Relaxed structures: amorphous SiO2/HfO2 with an oxide layer of 75% Ti and 25% Ba

Each slab has the added oxide between SiO2 below and HfO2 above. Learned potentials melted, quenched and relaxed it. DFT then relaxed only its middle, for up to 12 steps.

A slab (Ba2Hf24O110Si24Ti6), relaxed in r2SCAN:
166
Lattice="10.5 0 0 0 10.5 0 0 0 29" pbc="T T F"
O 2.17 0.05 5.211
O 4.675 0.869 5.237
O 9.89 1.242 5.171
O 7.197 1.579 5.413
O 4.207 8.718 5.573
O 5.341 3.475 5.692
Si 3.661 10.243 5.841
Si 0.76 0.581 5.864
Si 5.706 1.906 5.956
O 4.379 6.017 5.95
O 2.787 3.875 6.053
Si 8.631 1.666 6.164
Si 4.265 4.461 6.405
Si 4.683 7.5 6.563
O 0.191 9.733 6.571
O 0.354 4.46 6.721
O 1.183 1.843 6.789
O 8.65 3.185 6.753
O 6.298 7.531 6.825
Si 1.56 3.396 7
O 8.454 5.859 7.128
O 8.646 0.603 7.406
Si 9.352 4.511 7.357
O 3.704 10.429 7.466
O 5.608 1.663 7.573
Si 7.62 7.162 7.712
O 8.622 8.437 7.709
Si 9.533 9.768 7.713
O 3.813 7.754 7.919
O 4.452 4.374 8.03
Si 4.726 0.668 8.496
O 2.054 3.38 8.546
O 2.441 5.853 8.945
O 1.414 8.229 8.889
O 9.582 4.357 8.953
O 5.766 10.02 8.96
Si 3.155 4.421 9.1
Si 2.78 7.405 9.104
O 10.143 10.048 9.164
O 7.704 6.869 9.327
O 3.914 1.172 9.778
Si 0.474 8.955 9.975
O 7.674 3.299 10.305
Si 9.207 3.842 10.443
Si 6.191 9.398 10.364
O 5.676 7.873 10.482
O 7.798 9.316 10.463
O 3.19 7.733 10.638
Si 8.341 7.772 10.554
O 9.954 7.866 10.643
O 3.36 4.188 10.684
O 1.348 9.781 11.048
O 10.198 2.704 11.076
O 5.991 5.191 11.14
Si 4.569 1.183 11.261
O 5.399 2.527 11.296
Si 6.534 3.656 11.391
O 5.566 10.391 11.511
O 9.179 4.972 11.65
Si 6.064 6.74 11.636
O 7.626 7.185 11.901
Si 2.923 4.466 12.25
Si 3.286 7.412 12.237
O 3.429 0.974 12.379
O 2.467 6.027 12.453
Si 0.305 2.619 12.604
O 1.662 3.528 12.635
Ti 1.977 10.356 12.585
O 4.85 7.104 12.671
O 7.119 3.467 12.892
O 0.725 1.094 13
O 2.747 8.704 13.074
O 4.192 4.175 13.201
Ti 8.582 4.776 13.398
O 9.714 3.102 13.714
O 7 5.676 13.789
Ti 5.729 4.324 14.332
Ba 5.546 10.346 14.505
O 7.953 9.375 14.818
O 9.592 5.246 14.911
O 5.093 2.605 15.071
O 8.472 1.352 15.469
O 0.049 10.177 15.505
O 7.291 3.831 15.623
O 4.902 5.344 15.57
O 4.859 8.171 15.581
O 2.572 1.208 15.702
Ti 3.232 2.914 15.718
O 2.173 6.982 15.69
Si 8.885 10.304 15.709
O 1.964 4.144 15.755
Ba 7.437 7.137 15.907
Hf 9.216 3.155 15.956
Ti 3.912 6.859 16.139
Hf 0.652 5.844 16.314
Ti 1.15 0.448 16.701
Hf 6.168 2.577 16.933
O 5.963 0.65 17.008
O 0.23 1.932 17.038
O 9.612 6.941 17.072
O 8.733 9.915 17.299
O 4.062 3.027 17.353
O 10.25 4.277 17.371
O 8.175 2.693 17.759
O 4.134 6.583 18.023
O 3.718 9.791 18.014
O 6.508 8.245 18.128
O 1.112 6.233 18.305
O 0.794 10.077 18.364
Hf 5.64 9.961 18.629
O 7.576 5.828 18.792
Hf 0.566 3.062 18.896
Hf 9.53 6.312 18.945
O 5.966 2.935 18.953
O 2.13 1.687 19.12
Hf 9.314 10.011 19.125
Hf 5.849 6.662 19.249
Hf 3.829 2.918 19.39
O 2.177 4.204 19.374
O 7.375 0.484 19.454
Hf 2.703 6.313 19.476
Hf 2.581 10.048 19.529
Hf 7.759 2.411 19.642
O 9.822 1.465 19.821
O 9.636 8.154 19.832
O 4.516 0.969 19.933
O 9.909 4.468 19.926
O 4.621 4.941 19.947
O 2.149 8.153 19.877
O 4.961 8.288 20.038
O 3.36 2.925 21.562
O 8.611 2.919 21.558
O 3.353 6.435 21.566
O 8.605 6.429 21.559
O 3.351 9.932 21.563
O 8.601 9.93 21.556
O 5.888 2.927 21.75
O 0.638 2.927 21.75
O 0.631 6.429 21.757
O 5.88 6.43 21.76
O 0.629 9.93 21.757
O 5.879 9.928 21.758
Hf 4.767 1.179 22.045
Hf 10.017 1.179 22.042
Hf 4.771 4.676 22.046
Hf 10.022 4.675 22.041
Hf 10.016 8.18 22.043
Hf 4.764 8.181 22.051
Hf 2.104 2.927 23.144
Hf 7.355 2.924 23.141
Hf 2.102 6.429 23.148
Hf 7.355 6.427 23.143
Hf 2.1 9.93 23.147
Hf 7.352 9.928 23.143
O 3.395 1.179 23.519
O 8.645 1.174 23.516
O 3.399 4.678 23.515
O 8.649 4.673 23.509
O 3.393 8.184 23.523
O 8.645 8.179 23.514
O 0.952 1.182 23.572
O 6.205 1.18 23.571
O 0.958 4.676 23.57
O 6.21 4.675 23.571
O 0.953 8.18 23.57
O 6.205 8.178 23.573

A slab (Ba2Hf24O110Si24Ti6), relaxed in r2SCAN:
166
Lattice="10.5 0 0 0 10.5 0 0 0 29" pbc="T T F"
O 2.688 8.373 5.202
O 5.634 8.903 5.242
O 8.114 7.74 5.299
O 8.917 5.226 5.534
O 0.233 7.231 5.523
O 9.83 2.774 5.746
O 2.514 5.866 5.872
Si 4.132 8.754 5.904
O 1.936 1.716 6.022
O 7.098 3.295 5.95
Si 9.237 6.753 5.962
Si 1.753 7.309 6.049
Si 7.04 8.724 6.046
O 4.581 2.198 6.211
Si 8.638 3.799 6.247
O 4.945 4.82 6.192
O 7.721 10.191 6.265
O 3.812 10.216 6.511
O 10.269 0.332 6.618
Si 0.407 1.832 6.574
Si 5.612 3.394 6.615
Si 3.354 1.25 6.723
Si 3.883 5.871 6.767
O 4.424 7.41 6.792
Si 8.854 0.055 7.377
O 9.16 6.843 7.585
O 6.888 8.104 7.567
O 1.863 7.658 7.669
O 8.757 3.938 7.874
O 0.353 2.418 8.112
O 8.46 1.379 8.227
O 5.71 3.415 8.22
O 3.043 1.366 8.291
O 3.432 5.638 8.322
Si 8.254 7.881 8.439
O 9.001 9.326 8.422
Si 9.342 2.672 8.705
Si 2.546 6.866 8.947
Si 5.495 3.934 9.735
O 1.251 6.371 9.802
Si 3.558 1.612 9.87
O 5.525 5.581 9.907
O 8.187 7.385 9.948
O 3.607 7.558 9.894
O 4.136 3.121 10.115
O 4.682 0.442 10.187
O 9.24 2.885 10.277
O 5.793 8.45 10.4
Si 5.009 7.012 10.539
O 6.686 3.277 10.602
O 2.41 1.521 11.027
Ba 8.313 0.351 11.105
Si 5.102 9.727 11.207
Si 8.108 3.49 11.392
Si 1.327 6.67 11.395
O 1.476 8.318 11.467
O 8.293 5.029 11.652
Hf 8.633 6.945 11.85
O 2.517 5.678 11.886
O 9.488 8.832 12.001
O 3.837 9.168 12.024
O 4.856 6.71 12.116
O 0.504 0.338 12.205
O 6.197 10.184 12.29
O 0.091 6.387 12.382
Si 0.474 9.209 12.403
Si 1.819 1.297 12.534
O 8.224 2.468 12.593
Si 3.645 6.066 12.977
O 7.261 7.667 12.996
O 1.387 2.638 13.38
O 2.717 0.401 13.527
Ti 3.303 9.163 13.731
O 4.264 4.831 13.76
O 2.873 7.163 13.925
O 0.951 8.85 13.929
Ti 6.663 9.114 13.931
O 7.895 10.191 14.385
O 7.436 5.285 14.576
Ti 0.849 7.097 14.629
O 4.819 9.24 14.598
Ti 5.755 4.53 14.81
O 9.547 6.811 14.794
Ba 8.605 2.007 15.044
Si 1.798 2.948 14.975
O 3.344 2.444 15.095
O 5.934 2.794 15.219
O 1.577 4.496 15.526
Si 8.124 6.454 15.509
O 7.145 7.797 15.691
O 0.879 1.962 15.919
O 1.311 7.495 16.218
Ti 4.535 2 16.39
O 5.454 5.245 16.388
O 5.846 0.647 16.842
O 8.363 5.751 16.974
O 3.332 0.612 17.366
O 3.017 3.152 17.532
Hf 7.069 8.734 17.54
Hf 1.823 4.929 17.634
O 9.052 8.26 17.601
O 7.977 3.002 17.679
O 8.024 0.057 17.783
Hf 1.452 1.528 17.846
O 5.519 3.016 17.77
Hf 6.728 4.822 17.903
O 3.113 6.651 17.89
O 0.842 10.002 17.871
Ti 6.78 1.512 18.235
O 0.472 3.513 18.168
Hf 1.415 8.079 18.219
O 0.42 6.217 18.378
O 6.529 6.853 18.374
O 5.254 8.902 18.615
Hf 9.093 6.862 19.066
Hf 9.514 10.004 19.146
Hf 4.016 10.397 19.146
O 10.407 1.355 19.217
Hf 9.317 3.082 19.223
Hf 4.556 6.959 19.198
Hf 4.08 3.27 19.288
O 5.25 4.992 19.368
O 5.339 1.351 19.509
O 2.632 4.718 19.607
O 8.232 4.942 19.566
O 2.888 8.584 19.602
O 2.675 1.543 19.667
O 0.048 8.32 19.689
O 7.92 8.591 19.704
O 7.959 1.564 19.752
O 3.912 3.248 21.311
O 9.163 3.24 21.313
O 3.918 6.74 21.311
O 9.166 6.743 21.31
O 3.916 10.238 21.313
O 9.166 10.24 21.312
O 1.387 3.241 21.508
O 6.637 3.241 21.507
O 1.393 6.743 21.502
O 6.642 6.742 21.51
O 1.39 10.242 21.508
O 6.64 10.24 21.504
Hf 2.503 1.492 21.797
Hf 7.754 1.491 21.797
Hf 2.505 4.992 21.794
Hf 7.753 4.992 21.796
Hf 2.509 8.492 21.796
Hf 7.758 8.492 21.797
Hf 5.166 3.241 22.894
Hf 10.417 3.24 22.896
Hf 5.171 6.741 22.896
Hf 10.424 6.741 22.892
Hf 5.174 10.239 22.895
Hf 10.421 10.239 22.896
O 1.066 1.49 23.323
O 3.877 1.497 23.265
O 6.317 1.49 23.32
O 9.126 1.492 23.269
O 1.067 4.992 23.318
O 3.874 4.994 23.271
O 6.316 4.99 23.321
O 9.127 4.994 23.267
O 1.073 8.49 23.319
O 3.882 8.491 23.27
O 6.323 8.493 23.322
O 9.132 8.493 23.27

A slab (Ba2Hf24O110Si24Ti6), relaxed in r2SCAN:
166
Lattice="10.5 0 0 0 10.5 0 0 0 29" pbc="T T F"
O 8.064 9.692 5.14
O 6.904 7.275 5.381
O 8.141 2.042 5.581
O 1.143 9.414 5.645
O 1.685 6.778 5.651
O 9.667 7.594 5.655
O 4.306 6.373 5.777
Si 8.178 8.204 5.845
O 1.596 1.596 5.959
O 2.412 4.269 6.019
Si 8.206 0.493 6.135
Si 0.683 7.931 6.179
O 10.346 3.455 6.333
Si 2.838 5.842 6.304
Si 5.647 7.048 6.433
Si 0.858 0.258 6.527
O 9.749 0.4 6.649
Si 1.409 3.101 6.592
Si 8.802 3.103 6.658
O 8.108 4.556 6.833
O 6.993 0.261 7.229
O 5.395 8.51 7.163
O 7.948 8.412 7.466
O 6.148 6.028 7.582
O 0.767 7.976 7.809
O 2.857 6.079 7.898
Si 6.639 9.309 7.898
O 1.36 10.481 8.05
O 8.52 2.298 8.054
Si 7.375 5.182 8.15
O 1.627 2.932 8.179
Si 0.899 9.18 8.9
O 8.607 5.863 8.982
O 6.852 3.969 9.084
O 3.972 1.59 9.244
Si 2.792 2.742 9.301
O 3.657 4.127 9.336
Si 7.741 2.67 9.44
Si 3.039 5.617 9.401
O 6.355 9.319 9.449
O 9.907 9.543 9.568
O 6.588 1.682 9.964
O 1.537 5.554 10.022
O 6.565 6.545 10.19
O 1.774 8.771 10.213
O 3.96 6.63 10.272
Si 5.05 1.569 10.498
Si 8.126 6.285 10.468
O 8.835 2.861 10.648
O 2.057 2.551 10.735
O 8.966 7.533 10.979
Si 9.255 9.117 10.994
Si 6.269 9.522 11.051
Si 5.304 6.733 11.168
O 5.182 0.178 11.318
O 7.848 9.804 11.469
O 4.509 2.652 11.586
O 8.19 5.165 11.616
Si 1.372 5.433 11.628
O 5.596 8.223 11.763
Si 1.425 8.53 11.811
Si 9.108 3.873 11.893
Si 2.958 3.004 12.047
O 0.122 4.477 12.021
O 10.462 9.298 12.107
O 2.685 4.644 12.171
O 1.207 6.948 12.151
O 5.357 5.605 12.314
O 2.502 9.105 12.831
O 2.417 2.271 13.342
O 8.874 3.315 13.389
Si 4.694 5.437 13.781
O 3.719 6.733 13.902
O 4.327 3.886 14.033
Ti 3.424 8.472 14.365
O 4.764 9.771 14.4
Ti 10.085 4.114 14.714
O 0.509 5.721 14.812
Ba 10.395 0.072 14.914
O 5.916 5.686 14.889
Ti 2.829 3.023 15.065
O 0.608 2.756 15.211
Ba 6.553 2.948 15.185
O 7.206 0.498 15.363
O 1.877 8.382 15.405
Ti 5.957 9.844 15.812
O 3.564 1.673 15.927
O 8.819 4.367 15.939
O 3.004 4.574 16.035
O 7.03 8.327 15.989
Ti 0.715 7.015 16.052
O 9.797 8.142 16.052
O 4.433 7.959 16.162
Ti 5.987 6.85 16.291
O 7.46 6.38 17.587
O 2.139 6.707 17.558
O 5.017 10.158 17.57
O 7.462 2.865 17.735
O 10.125 6.265 17.668
O 2.405 9.999 17.748
O 10.076 10.244 17.67
O 4.794 3.055 17.801
O 4.881 6.271 17.835
Hf 8.692 8.309 17.824
O 2.241 2.928 17.877
O 9.985 2.88 17.914
O 7.608 10.037 17.877
Hf 3.453 1.29 18.006
Hf 3.41 4.63 17.978
Hf 8.74 4.627 17.989
Hf 3.433 8.3 17.981
Hf 8.678 1.256 18.282
Hf 0.862 2.98 19.341
Hf 6.071 2.965 19.324
Hf 0.826 6.49 19.302
Hf 0.878 10.001 19.255
Hf 6.129 9.964 19.328
O 1.959 4.817 19.444
Hf 6.157 6.362 19.397
O 7.165 8.138 19.383
O 1.952 1.196 19.542
O 7.268 4.679 19.486
O 1.932 8.231 19.518
O 9.864 8.247 19.54
O 4.635 8.318 19.648
O 4.672 1.202 19.702
O 7.212 1.229 19.694
O 9.923 4.769 19.744
O 9.945 1.195 19.844
O 4.695 4.718 19.8
O 0.537 2.983 21.421
O 5.793 2.979 21.429
O 0.542 6.478 21.421
O 5.793 6.473 21.426
O 0.537 9.976 21.42
O 5.787 9.982 21.428
O 3.263 2.979 21.614
O 8.513 2.983 21.625
O 3.265 6.479 21.623
O 8.514 6.482 21.618
O 3.261 9.981 21.623
O 8.507 9.979 21.613
Hf 4.378 1.231 21.912
Hf 9.623 1.229 21.901
Hf 4.38 4.728 21.909
Hf 9.628 4.733 21.906
Hf 4.375 8.23 21.909
Hf 9.627 8.232 21.903
Hf 1.79 2.978 23.005
Hf 7.041 2.98 23.016
Hf 1.789 6.478 23.009
Hf 7.043 6.479 23.011
Hf 1.787 9.979 23.008
Hf 7.041 9.978 23.01
O 0.49 1.229 23.374
O 2.932 1.233 23.433
O 5.743 1.233 23.388
O 8.185 1.224 23.429
O 0.492 4.734 23.384
O 2.934 4.724 23.428
O 5.744 4.729 23.387
O 8.187 4.734 23.434
O 0.494 8.231 23.378
O 2.935 8.228 23.433
O 5.746 8.228 23.379
O 8.188 8.231 23.431

A slab (Ba2Hf24O110Si24Ti6), relaxed in r2SCAN:
166
Lattice="10.5 0 0 0 10.5 0 0 0 29" pbc="T T F"
O 3.106 8.949 5.127
O 0.48 10.253 5.156
O 5.95 8.423 5.278
O 4.925 0.256 5.608
O 8.492 9.428 5.715
Si 4.584 9.181 5.805
Si 1.683 9.349 5.85
O 8.967 1.576 5.856
Si 9.61 0.079 6.034
O 7.892 6.78 5.953
Si 7.364 8.308 6.122
O 0.907 7.991 6.243
O 6.48 2.259 6.371
O 8.209 4.13 6.546
O 10.202 5.732 6.666
Si 5.309 1.259 6.812
Si 8.014 2.541 6.778
Si 8.597 5.654 6.897
O 3.987 2.076 7.18
O 2.145 10.183 7.162
Si 0.682 6.831 7.322
O 4.511 8.769 7.399
O 10.131 0.107 7.592
O 2.105 6.207 7.693
O 7.072 8.589 7.706
O 5.833 0.377 8.074
O 1.533 2.036 8.14
Si 1.116 0.447 8.155
Si 5.747 9.278 8.344
O 8.243 2.182 8.35
Si 3.064 2.583 8.378
O 3.358 4.165 8.446
O 8.265 6.064 8.447
O 0.012 7.313 8.726
Si 2.675 5.5 9.013
O 3.583 1.654 9.529
Si 9.148 6.931 9.511
O 3.876 6.452 9.606
O 1.294 0.102 9.761
O 5.572 8.625 9.795
Si 7.584 1.807 9.873
O 3.058 8.869 9.959
O 7.945 0.264 10.192
O 8.554 8.251 10.207
O 1.908 4.89 10.324
Si 4.239 7.849 10.327
O 5.992 1.904 10.448
O 9.527 5.891 10.686
O 8.365 2.869 10.841
Si 2.416 10.062 10.825
Si 4.406 1.804 10.873
Si 8.205 9.506 11.197
O 3.9 3.219 11.505
O 3.628 0.487 11.562
Si 2.533 4.133 11.668
O 4.376 7.725 11.938
O 1.659 9.342 12.067
O 6.962 9.096 12.154
O 9.398 9.903 12.219
O 1.36 3.217 12.269
Si 9.722 6.03 12.267
Si 8.54 3.185 12.41
O 2.969 5.339 12.645
O 0.585 6.846 12.637
O 5.921 5.868 12.678
O 9.579 4.455 12.791
O 8.586 6.861 12.986
O 9.34 1.988 13.132
O 7.08 3.467 13.063
Si 1.289 8.221 13.17
Ti 3.99 6.626 13.344
Hf 6.868 7.617 13.441
Si 6.219 4.67 13.739
Ti 9.94 0.22 13.794
Ti 0.559 3.002 13.935
O 2.612 7.765 14
O 0.967 1.232 14.252
O 0.43 9.05 14.283
O 4.826 4.345 14.46
O 5.179 7.236 14.711
O 1.904 3.765 14.834
O 7.194 5.376 14.875
O 6.01 0.063 15.188
O 7.648 8.281 15.159
O 9.134 0.309 15.398
O 9.687 3.33 15.48
Ba 2.843 10.193 15.665
O 4.364 1.983 15.905
Hf 3.451 3.816 15.995
O 7.118 2.385 16.145
Si 5.853 1.372 16.161
Hf 7.954 4.278 16.396
O 3.66 5.851 16.379
Ba 10.068 7.774 16.374
Ti 6.8 9.298 16.383
Ti 5.289 6.399 16.526
Hf 9.663 1.698 16.769
O 5.549 8.2 17.089
O 0.992 1.172 17.237
O 6.005 4.633 17.184
O 8.52 5.979 17.434
O 8.285 9.266 17.504
O 5.896 0.497 17.577
O 2.229 3.76 17.572
O 8.988 3.414 17.935
O 1.815 9.355 18.161
O 4.489 2.676 18.575
O 1.583 6.378 18.592
O 8.974 1.047 18.65
O 5.113 6.314 18.668
Hf 1.565 0.823 19.171
Hf 5.429 4.279 19.171
Hf 1.676 4.473 19.239
O 9.956 7.901 19.319
Hf 5.382 1.153 19.435
Hf 8.668 6.338 19.393
Hf 8.66 9.591 19.383
O 0.589 2.593 19.619
Hf 1.671 8.025 19.565
O 6.81 2.68 19.721
O 7.257 7.894 19.71
Hf 8.919 2.747 19.762
O 3.469 0.423 19.888
Ti 5.352 7.538 19.886
O 10.171 4.982 19.995
O 3.681 8.171 19.999
O 3.528 4.743 20.052
O 7.139 5.148 20.053
O 0.147 10.215 20.066
O 6.937 10.41 20.084
O 1.763 1.266 21.632
O 5.264 1.265 21.636
O 8.764 1.266 21.636
O 1.765 6.518 21.642
O 5.264 6.513 21.639
O 8.768 6.518 21.639
O 1.768 3.99 21.831
O 5.266 3.987 21.833
O 8.767 3.99 21.836
O 1.767 9.238 21.834
O 5.267 9.237 21.83
O 8.766 9.238 21.832
Hf 0.017 5.105 22.123
Hf 3.517 5.104 22.121
Hf 7.017 5.102 22.121
Hf 0.016 10.353 22.117
Hf 3.518 10.351 22.116
Hf 7.018 10.353 22.119
Hf 1.767 2.515 23.218
Hf 5.266 2.515 23.222
Hf 8.767 2.515 23.222
Hf 1.766 7.767 23.226
Hf 5.266 7.766 23.223
Hf 8.766 7.766 23.223
O 0.016 1.22 23.589
O 3.516 1.219 23.587
O 7.017 1.219 23.593
O 0.019 3.66 23.646
O 3.516 3.661 23.646
O 7.015 3.66 23.648
O 0.015 6.471 23.597
O 3.518 6.47 23.595
O 7.017 6.47 23.592
O 0.016 8.914 23.646
O 3.518 8.912 23.647
O 7.015 8.911 23.647

A slab (Ba2Hf24O110Si24Ti6), relaxed in r2SCAN:
166
Lattice="10.5 0 0 0 10.5 0 0 0 29" pbc="T T F"
O 5.563 3.87 5.202
O 8.309 4.967 5.216
O 2.836 3.386 5.436
O 0.028 6.51 5.475
O 0.514 9.245 5.591
O 0.252 3.848 5.699
O 1.137 1.319 5.893
Si 7.028 4.199 5.903
Si 9.777 5.136 5.937
O 6.629 0.207 6.096
O 9.182 0.542 6.115
O 7.637 2.713 6.112
Si 4.324 3.213 6.078
O 4.456 1.588 6.206
Si 1.472 2.885 6.172
Si 0.607 7.782 6.305
O 4.326 9.26 6.255
Si 0.201 0.11 6.426
Si 5.103 0.162 6.648
Si 7.81 1.194 6.611
O 2.194 7.564 6.623
O 6.644 5.121 7.198
Si 3.623 8.075 7.194
O 4.559 6.758 7.408
O 4.365 4.037 7.5
O 9.522 5.233 7.525
O 10.154 7.907 7.629
O 1.792 2.909 7.764
Si 5.218 5.362 7.967
O 0.399 10.289 8.048
O 7.838 1.337 8.213
O 5.194 0.178 8.255
O 3.38 8.829 8.62
Si 10.381 8.952 8.861
Si 9.564 4.765 9.054
Si 1.685 3.18 9.347
O 8.481 3.595 9.316
Si 4.492 9.745 9.428
Si 7.465 2.345 9.477
O 0.581 4.374 9.514
O 5.177 5.336 9.552
O 5.898 2.867 9.742
O 8.982 8.804 9.662
O 3.195 3.458 9.908
O 9.129 6.063 9.854
O 1.06 8.43 9.866
O 1.057 1.922 10.157
Si 4.733 3.917 10.235
O 5.684 8.931 10.16
Si 8.865 7.444 10.596
O 3.759 10.47 10.691
O 7.771 1.598 10.847
O 2.485 6.098 11.249
O 7.397 7.336 11.2
Ti 1.305 7.532 11.435
Si 6.497 8.626 11.531
O 9.924 0.446 11.698
Si 0.68 1.47 11.668
O 9.994 7.558 11.723
O 4.636 4.402 11.805
Si 8.336 0.685 12.04
O 7.475 9.817 12.016
Si 3.207 10.275 12.225
O 1.982 0.81 12.339
Si 3.343 5.299 12.378
O 2.474 8.758 12.376
O 0.327 2.755 12.596
O 5.561 8.163 12.75
O 2.523 4.086 13.075
O 1.011 6.874 13.366
O 8.154 1.417 13.457
O 4.21 10.424 13.462
O 3.788 6.266 13.592
Si 1.241 3.374 13.787
Ti 5.321 7.295 14.318
Ti 2.148 8.174 14.285
O 0.361 4.518 14.513
O 6.28 5.811 14.602
Si 0.317 6.108 14.642
Ba 4.786 3.351 14.759
O 1.255 9.562 14.783
O 1.837 2.398 14.883
O 9.318 6.408 15.126
Ti 8.169 1.653 15.295
O 3.667 8.11 15.38
O 6.393 0.982 15.491
O 7.545 3.409 15.541
Hf 4.899 10.197 15.508
O 9.923 1.184 15.611
O 6.101 8.438 15.554
O 1.411 6.84 15.657
Ti 1.415 0.732 15.918
O 3.269 0.729 15.946
Hf 7.676 5.467 16.008
O 3.406 4.979 16.671
Ti 3.102 6.736 16.824
Ba 10.038 8.374 17.026
O 6.029 4.937 17.32
O 7.825 6.936 17.386
O 1.309 10.064 17.373
O 1.27 1.989 17.529
O 4.753 2.596 17.463
O 5.036 9.942 17.545
O 8.338 1.871 17.573
O 7.975 9.676 17.63
O 8.554 4.457 17.664
O 1.068 4.431 17.785
O 4.66 7.158 17.8
Hf 6.673 3.038 17.917
Hf 2.869 3.259 17.91
Hf 6.427 8.429 17.966
Hf 10.044 3.028 18.084
O 2.075 7.085 18.235
Hf 5.095 5.626 19.074
Hf 1.309 0.386 19.192
Hf 8.301 0.381 19.175
Hf 4.662 0.511 19.231
Hf 8.301 5.819 19.222
O 9.969 6.848 19.164
O 6.475 1.578 19.307
O 3.029 1.776 19.317
Hf 1.09 5.737 19.287
O 10.058 1.652 19.465
O 3.172 4.595 19.493
O 6.554 6.909 19.528
O 6.611 4.263 19.642
O 10.063 9.684 19.622
O 9.968 4.328 19.733
O 6.482 9.569 19.693
O 3.045 9.749 19.698
O 1.295 0.267 21.316
O 4.8 0.264 21.315
O 8.298 0.268 21.316
O 1.304 5.517 21.329
O 4.803 5.516 21.329
O 8.305 5.521 21.335
O 1.299 2.99 21.52
O 4.802 2.989 21.518
O 8.301 2.994 21.524
O 1.303 8.237 21.513
O 4.801 8.235 21.514
O 8.302 8.24 21.521
Hf 3.051 4.105 21.809
Hf 6.551 4.108 21.814
Hf 10.052 4.108 21.817
Hf 3.052 9.354 21.796
Hf 6.551 9.353 21.799
Hf 10.053 9.355 21.797
Hf 1.298 1.515 22.904
Hf 4.799 1.515 22.902
Hf 8.298 1.515 22.905
Hf 1.305 6.771 22.911
Hf 4.802 6.769 22.912
Hf 8.304 6.772 22.918
O 3.05 0.222 23.267
O 6.548 0.221 23.272
O 10.047 0.22 23.273
O 3.049 2.663 23.333
O 6.548 2.662 23.337
O 10.049 2.662 23.338
O 3.055 5.474 23.284
O 6.552 5.474 23.29
O 10.059 5.475 23.293
O 3.053 7.919 23.332
O 6.551 7.917 23.333
O 10.056 7.918 23.331
